Relaxed structures: P-3m1 CaO2H2(0001) on P-3m1 SrMg2Bi2(0001)

7 cells of CaO2H2(0001) on 4 of SrMg2Bi2(0001), with [41-50] along [11-20]; the film is strained by +1.5% and +1.5% in the plane and −1.2% along its normal. The learned potential PET-MAD placed the film on the substrate, for up to three pairs of terminations. DFT then relaxed up to 6 Å on each side of the interface, with the rest of the substrate held and the rest of the film rigid, and the same atoms of each slab alone.

The interface (24 Bi, 28 Ca, 56 H, 24 Mg, 56 O and 12 Sr atoms), relaxed in r2SCAN+rVV10:
200
Lattice="9.5916 0 0 -4.7958 8.3066 0 0 0 56" pbc="T T F"
Mg 2.395 1.388 7.422
Mg 7.191 1.388 7.422
Mg -0.002 5.541 7.422
Mg 4.793 5.541 7.422
Bi 0 2.771 7.994
Bi 4.796 2.771 7.994
Bi -2.398 6.924 7.994
Bi 2.398 6.924 7.994
Sr 0.004 0.002 10.123
Sr 4.8 0.002 10.123
Sr -2.394 4.156 10.123
Sr 2.402 4.156 10.123
Bi 2.398 1.384 12.153
Bi 7.194 1.384 12.153
Bi 0 5.538 12.153
Bi 4.796 5.538 12.153
Mg 0 2.769 13.113
Mg 4.796 2.769 13.113
Mg -2.398 6.922 13.113
Mg 2.398 6.922 13.113
Mg 2.398 1.384 15.103
Mg 7.194 1.384 15.103
Mg 0 5.538 15.103
Mg 4.796 5.538 15.103
Bi 0 2.769 16.064
Bi 4.796 2.769 16.064
Bi -2.398 6.922 16.064
Bi 2.398 6.922 16.064
Sr 0 0 18.078
Sr 4.796 0 18.078
Sr -2.398 4.153 18.078
Sr 2.398 4.153 18.078
Bi 2.398 1.384 20.092
Bi 7.194 1.384 20.092
Bi 0 5.538 20.092
Bi 4.796 5.538 20.092
Mg 0 2.769 21.052
Mg 4.796 2.769 21.052
Mg -2.398 6.922 21.052
Mg 2.398 6.922 21.052
Mg 2.398 1.384 23.042
Mg 7.194 1.384 23.042
Mg 0 5.538 23.042
Mg 4.796 5.538 23.042
Bi 0 2.769 24.003
Bi 4.796 2.769 24.003
Bi -2.398 6.922 24.003
Bi 2.398 6.922 24.003
Sr 0.04 0.015 26.021
Sr 4.76 0.028 26.02
Sr 2.39 4.109 26.021
Sr -2.398 4.152 26.02
Bi 2.393 1.384 28.075
Bi 7.216 1.419 28.091
Bi -0.047 5.545 28.09
Bi 4.813 5.494 28.091
Mg 2.397 6.921 28.438
Mg 0.018 2.738 29.069
Mg 4.755 2.762 29.07
Mg -2.385 6.955 29.072
H 8.552 0.196 30.41
H 3.088 4.948 30.41
H 0.339 7.295 30.41
H 6.204 2.037 30.462
H -0.074 4.355 30.463
H 5.857 6.054 30.46
H 2.393 1.38 30.581
O 5.553 2.536 31.009
O -0.186 3.542 31.009
O -2.98 6.373 31.009
O 8.599 0.143 31.376
O 3.017 4.93 31.376
O 0.363 7.37 31.376
O 2.393 1.379 31.555
Ca 7.921 2.149 32.311
Ca 5.092 4.515 32.313
Ca -1.035 5.78 32.312
Ca 4.434 0.963 32.483
Ca 1.734 3.353 32.485
Ca 2.394 6.917 32.453
Ca -3.782 8.127 32.485
O 7.19 4.148 33.309
O 6.548 0.66 33.526
O 0.941 5.336 33.528
O 4.489 6.448 33.528
O 0.256 1.825 33.568
O 3.849 3.007 33.569
O -1.719 7.611 33.568
H 7.19 4.149 34.273
H 6.596 0.751 34.485
H 0.189 1.787 34.529
H 3.847 3.081 34.53
H 0.835 5.336 34.486
H 4.536 6.359 34.486
H -1.654 7.57 34.529
H 8.557 0.123 35.035
H 2.39 1.377 35.033
H 5.769 2.575 35.033
H -0.332 3.707 35.033
H 3.01 4.972 35.035
H -3.064 6.164 35.033
H 0.396 7.351 35.035
O 8.557 0.193 35.996
O 2.391 1.38 35.996
O 5.816 2.567 35.996
O -0.35 3.753 35.996
O 3.076 4.94 35.996
O -3.09 6.127 35.996
O 0.335 7.313 35.996
Ca 4.446 0.985 37.123
Ca 7.871 2.171 37.123
Ca 1.705 3.358 37.123
Ca 5.131 4.545 37.123
Ca -1.035 5.731 37.123
Ca 2.39 6.918 37.123
Ca -3.776 8.104 37.123
O 6.501 0.588 38.25
O 0.335 1.774 38.25
O 3.76 2.961 38.25
O 7.186 4.147 38.25
O 1.02 5.334 38.25
O 4.445 6.521 38.25
O -1.721 7.707 38.25
H 6.502 0.587 39.217
H 0.336 1.774 39.217
H 3.762 2.961 39.217
H 7.188 4.147 39.217
H 1.022 5.334 39.217
H 4.447 6.521 39.217
H -1.719 7.707 39.217
H 8.558 0.194 39.703
H 2.392 1.381 39.703
H 5.817 2.568 39.703
H -0.349 3.754 39.703
H 3.077 4.941 39.703
H -3.089 6.128 39.703
H 0.336 7.314 39.703
O 8.557 0.193 40.67
O 2.391 1.38 40.67
O 5.816 2.567 40.67
O -0.35 3.753 40.67
O 3.076 4.94 40.67
O -3.09 6.127 40.67
O 0.335 7.313 40.67
Ca 4.446 0.985 41.797
Ca 7.871 2.171 41.797
Ca 1.705 3.358 41.797
Ca 5.131 4.545 41.797
Ca -1.035 5.731 41.797
Ca 2.39 6.918 41.797
Ca -3.776 8.104 41.797
O 6.501 0.588 42.924
O 0.335 1.774 42.924
O 3.76 2.961 42.924
O 7.186 4.147 42.924
O 1.02 5.334 42.924
O 4.445 6.521 42.924
O -1.721 7.707 42.924
H 6.504 0.588 43.886
H 0.338 1.775 43.886
H 3.764 2.962 43.886
H 7.189 4.148 43.886
H 1.023 5.335 43.886
H 4.449 6.522 43.886
H -1.717 7.708 43.886
H 8.571 0.207 44.434
H 2.405 1.394 44.434
H 5.83 2.58 44.434
H -0.336 3.767 44.434
H 3.09 4.954 44.434
H -3.076 6.14 44.434
H 0.349 7.327 44.434
O 8.568 0.214 45.395
O 2.402 1.401 45.395
O 5.827 2.587 45.395
O -0.339 3.774 45.395
O 3.087 4.961 45.395
O -3.079 6.147 45.395
O 0.347 7.334 45.395
Ca 4.458 1.006 46.52
Ca 7.883 2.192 46.52
Ca 1.717 3.379 46.52
Ca 5.143 4.566 46.52
Ca -1.023 5.752 46.52
Ca 2.402 6.939 46.52
Ca -3.764 8.126 46.52
O 6.512 0.608 47.635
O 0.346 1.795 47.635
O 3.771 2.982 47.635
O -2.395 4.168 47.635
O 1.031 5.355 47.635
O 4.456 6.542 47.635
O -1.71 7.728 47.635
H 6.522 0.61 48.593
H 0.356 1.796 48.593
H 3.781 2.983 48.593
H -2.385 4.17 48.593
H 1.041 5.356 48.593
H 4.466 6.543 48.593
H -1.7 7.729 48.593

The strained slab of P-3m1 CaO2H2(0001) alone (28 Ca, 56 H and 56 O atoms), relaxed in r2SCAN+rVV10:
140
Lattice="9.5916 0 0 -4.7958 8.3066 0 0 0 32" pbc="T T F"
H 8.572 0.194 6.862
H 2.406 1.38 6.862
H 5.831 2.567 6.862
H -0.335 3.754 6.862
H 3.091 4.94 6.862
H -3.075 6.127 6.862
H 0.35 7.314 6.862
O 8.568 0.198 7.822
O 2.402 1.385 7.822
O 5.828 2.571 7.822
O -0.338 3.758 7.822
O 3.087 4.945 7.822
O -3.079 6.131 7.822
O 0.347 7.318 7.822
Ca 4.458 0.989 8.936
Ca 7.884 2.175 8.936
Ca 1.717 3.362 8.936
Ca 5.143 4.549 8.936
Ca -1.023 5.735 8.936
Ca 2.403 6.922 8.936
Ca -3.763 8.109 8.936
O 6.513 0.594 10.06
O 0.347 1.78 10.06
O 3.773 2.967 10.06
O -2.393 4.154 10.06
O 1.032 5.34 10.06
O 4.458 6.527 10.06
O -1.708 7.713 10.06
H 6.51 0.591 11.024
H 0.344 1.777 11.024
H 3.77 2.964 11.024
H -2.396 4.151 11.024
H 1.03 5.337 11.024
H 4.455 6.524 11.024
H -1.711 7.71 11.024
H 8.553 0.196 11.572
H 2.387 1.382 11.572
H 5.812 2.569 11.572
H -0.354 3.756 11.572
H 3.072 4.942 11.572
H -3.094 6.129 11.572
H 0.331 7.316 11.572
O 8.55 0.198 12.535
O 2.384 1.385 12.535
O 5.809 2.571 12.535
O -0.357 3.758 12.535
O 3.069 4.945 12.535
O -3.097 6.131 12.535
O 0.329 7.318 12.535
Ca 4.439 0.989 13.662
Ca 7.864 2.176 13.662
Ca 1.698 3.363 13.662
Ca 5.124 4.549 13.662
Ca -1.042 5.736 13.662
Ca 2.383 6.923 13.662
Ca -3.783 8.109 13.662
O 6.494 0.592 14.789
O 0.328 1.779 14.789
O 3.753 2.966 14.789
O 7.179 4.152 14.789
O 1.013 5.339 14.789
O 4.439 6.525 14.789
O -1.728 7.712 14.789
H 6.496 0.592 15.756
H 0.33 1.779 15.756
H 3.755 2.965 15.756
H 7.181 4.152 15.756
H 1.015 5.339 15.756
H 4.441 6.525 15.756
H -1.726 7.712 15.756
H 8.551 0.199 16.242
H 2.385 1.386 16.242
H 5.811 2.572 16.242
H -0.356 3.759 16.242
H 3.07 4.946 16.242
H -3.096 6.132 16.242
H 0.33 7.319 16.242
O 8.55 0.198 17.209
O 2.384 1.385 17.209
O 5.809 2.571 17.209
O -0.357 3.758 17.209
O 3.069 4.945 17.209
O -3.097 6.131 17.209
O 0.329 7.318 17.209
Ca 4.439 0.989 18.336
Ca 7.864 2.176 18.336
Ca 1.698 3.363 18.336
Ca 5.124 4.549 18.336
Ca -1.042 5.736 18.336
Ca 2.383 6.923 18.336
Ca -3.783 8.109 18.336
O 6.494 0.592 19.463
O 0.328 1.779 19.463
O 3.753 2.966 19.463
O 7.179 4.152 19.463
O 1.013 5.339 19.463
O 4.439 6.525 19.463
O -1.728 7.712 19.463
H 6.497 0.593 20.425
H 0.331 1.78 20.425
H 3.757 2.966 20.425
H 7.182 4.153 20.425
H 1.016 5.34 20.425
H 4.442 6.526 20.425
H -1.724 7.713 20.425
H 8.564 0.212 20.973
H 2.398 1.399 20.973
H 5.824 2.585 20.973
H -0.342 3.772 20.973
H 3.083 4.958 20.973
H -3.083 6.145 20.973
H 0.343 7.332 20.973
O 8.561 0.219 21.934
O 2.395 1.405 21.934
O 5.821 2.592 21.934
O -0.345 3.779 21.934
O 3.08 4.965 21.934
O -3.086 6.152 21.934
O 0.34 7.339 21.934
Ca 4.451 1.01 23.06
Ca 7.877 2.197 23.06
Ca 1.71 3.384 23.06
Ca 5.136 4.57 23.06
Ca -1.03 5.757 23.06
Ca 2.396 6.944 23.06
Ca -3.77 8.13 23.06
O 6.505 0.613 24.174
O 0.339 1.8 24.174
O 3.764 2.986 24.174
O -2.401 4.173 24.174
O 1.024 5.36 24.174
O 4.45 6.546 24.174
O -1.716 7.733 24.174
H 6.515 0.614 25.132
H 0.349 1.801 25.132
H 3.775 2.988 25.132
H -2.392 4.174 25.132
H 1.034 5.361 25.132
H 4.46 6.547 25.132
H -1.706 7.734 25.132
